Relaxed structures: P63/mmc Os(10-11) on Fm-3m Au(111)

4 cells of Os(10-11) on 7 of Au(111), with [11-2-3] along [1-21]; the film is strained by −0.3% and −4.2% in the plane and +1.5% along its normal. The learned potential PET-MAD placed the film on the substrate, for up to three pairs of terminations. DFT then relaxed up to 6 Å on each side of the interface, with the rest of the substrate held and the rest of the film rigid, and the same atoms of each slab alone.

The interface (Au35Os48), relaxed in r2SCAN+rVV10:
83
Lattice="0 5.0357 0 -10.1757 -2.5178 0 0 0 35.84" pbc="T T F"
Au -10.174 -0.842 6.654
Au -7.267 -0.842 6.654
Au -4.359 -0.842 6.654
Au -8.721 1.676 6.654
Au -5.813 1.676 6.654
Au -2.906 1.676 6.654
Au -1.452 4.194 6.654
Au -8.722 -0.004 9.082
Au -5.815 -0.004 9.082
Au -2.907 -0.004 9.082
Au -7.268 2.514 9.082
Au -4.361 2.514 9.082
Au -1.454 2.514 9.082
Au 0 5.032 9.082
Au -8.722 -1.679 11.453
Au -7.268 0.839 11.453
Au -4.361 0.839 11.453
Au -1.454 0.839 11.453
Au -5.815 3.357 11.453
Au -2.907 3.357 11.453
Au 0 3.357 11.453
Au -7.257 -0.782 13.831
Au -4.362 -0.806 13.8
Au -2.859 1.64 13.779
Au -5.831 1.69 13.793
Au -1.451 4.163 13.85
Au -10.128 -0.849 13.855
Au -8.72 1.667 13.863
Au -4.31 2.482 16.013
Au -7.188 2.69 16.127
Au -3.016 -0.099 16.247
Au -1.476 2.329 16.194
Au -0.001 4.963 16.177
Au -5.925 0.159 16.334
Au -8.811 -0.064 16.406
Os -5.503 2.229 18.427
Os -2.956 2.892 18.426
Os -8.032 1.629 18.458
Os -0.395 3.52 18.455
Os -7.321 -0.922 18.727
Os -9.885 -1.546 18.767
Os -4.766 -0.297 18.764
Os -2.24 0.347 18.797
Os -9.013 0.237 20.47
Os -6.475 0.862 20.455
Os -3.925 1.499 20.464
Os -1.378 2.126 20.481
Os -8.321 2.742 20.794
Os -5.776 3.366 20.793
Os -3.228 3.993 20.808
Os -0.685 4.623 20.81
Os -9.978 -1.183 22.595
Os -7.433 -0.56 22.587
Os -4.891 0.07 22.586
Os -2.348 0.705 22.597
Os -9.288 1.318 22.933
Os -6.746 1.944 22.93
Os -4.204 2.573 22.932
Os -1.657 3.204 22.939
Os -8.414 -1.959 24.682
Os -5.87 -1.33 24.682
Os -3.326 -0.7 24.682
Os -0.782 -0.071 24.682
Os -7.73 0.55 25.025
Os -5.186 1.179 25.025
Os -2.642 1.809 25.025
Os -0.098 2.438 25.025
Os -9.394 1.673 26.83
Os -6.85 2.303 26.83
Os -4.306 2.932 26.83
Os -1.762 3.561 26.83
Os -8.701 -0.868 27.125
Os -6.157 -0.238 27.125
Os -3.613 0.391 27.125
Os -1.069 1.021 27.125
Os -7.845 0.94 28.866
Os -5.301 1.57 28.866
Os -2.757 2.199 28.866
Os -0.214 2.829 28.866
Os -9.683 -2.237 29.143
Os -7.139 -1.608 29.143
Os -4.595 -0.978 29.143
Os -2.051 -0.349 29.143

The strained slab of P63/mmc Os(10-11) alone (Os48), relaxed in r2SCAN+rVV10:
48
Lattice="0 5.0357 0 -10.1757 -2.5178 0 0 0 24" pbc="T T F"
Os -8.045 1.669 6.667
Os -5.501 2.298 6.667
Os -2.957 2.928 6.667
Os -0.413 3.557 6.667
Os -9.867 -1.512 6.964
Os -7.323 -0.882 6.964
Os -4.779 -0.253 6.964
Os -2.235 0.377 6.964
Os -9.005 0.256 8.672
Os -6.461 0.886 8.672
Os -3.917 1.515 8.672
Os -1.373 2.145 8.672
Os -8.314 2.752 8.98
Os -5.77 3.381 8.98
Os -3.226 4.011 8.98
Os -0.682 4.64 8.98
Os -9.976 -1.166 10.784
Os -7.432 -0.536 10.784
Os -4.888 0.093 10.784
Os -2.344 0.723 10.784
Os -9.288 1.337 11.13
Os -6.744 1.967 11.13
Os -4.2 2.596 11.13
Os -1.656 3.225 11.13
Os -8.413 -1.939 12.877
Os -5.869 -1.309 12.877
Os -3.325 -0.68 12.877
Os -0.781 -0.05 12.877
Os -7.729 0.57 13.22
Os -5.185 1.2 13.22
Os -2.641 1.829 13.22
Os -0.097 2.459 13.22
Os -9.393 1.693 15.025
Os -6.849 2.323 15.025
Os -4.305 2.952 15.025
Os -1.761 3.582 15.025
Os -8.7 -0.847 15.32
Os -6.156 -0.218 15.32
Os -3.612 0.412 15.32
Os -1.068 1.041 15.32
Os -7.844 0.961 17.061
Os -5.3 1.59 17.061
Os -2.756 2.219 17.061
Os -0.212 2.849 17.061
Os -9.682 -2.217 17.338
Os -7.138 -1.587 17.338
Os -4.594 -0.958 17.338
Os -2.05 -0.328 17.338
